Relaxed structures from a DFT study of gaseous Cu(NMe2); name: (dimethylamido)copper

They can include metastable forms and fragments. An ion may have rearranged or come apart. Learned potentials proposed many of the starting structures.

The anion of Cu(NMe2) (2 C, 1 Cu, 6 H and 1 N atoms, charge -1, doublet), relaxed in ωB97X-D3(BJ):
10
pbc="F F F"
Cu -0.853 -2.001 1.177
C 0.468 0.595 0.921
N -0.394 -0.371 0.313
C -0.353 -0.25 -1.112
H 0.182 1.64 0.663
H 0.44 0.513 2.014
H 1.537 0.499 0.615
H -1.014 -0.984 -1.585
H 0.664 -0.399 -1.545
H -0.677 0.757 -1.46
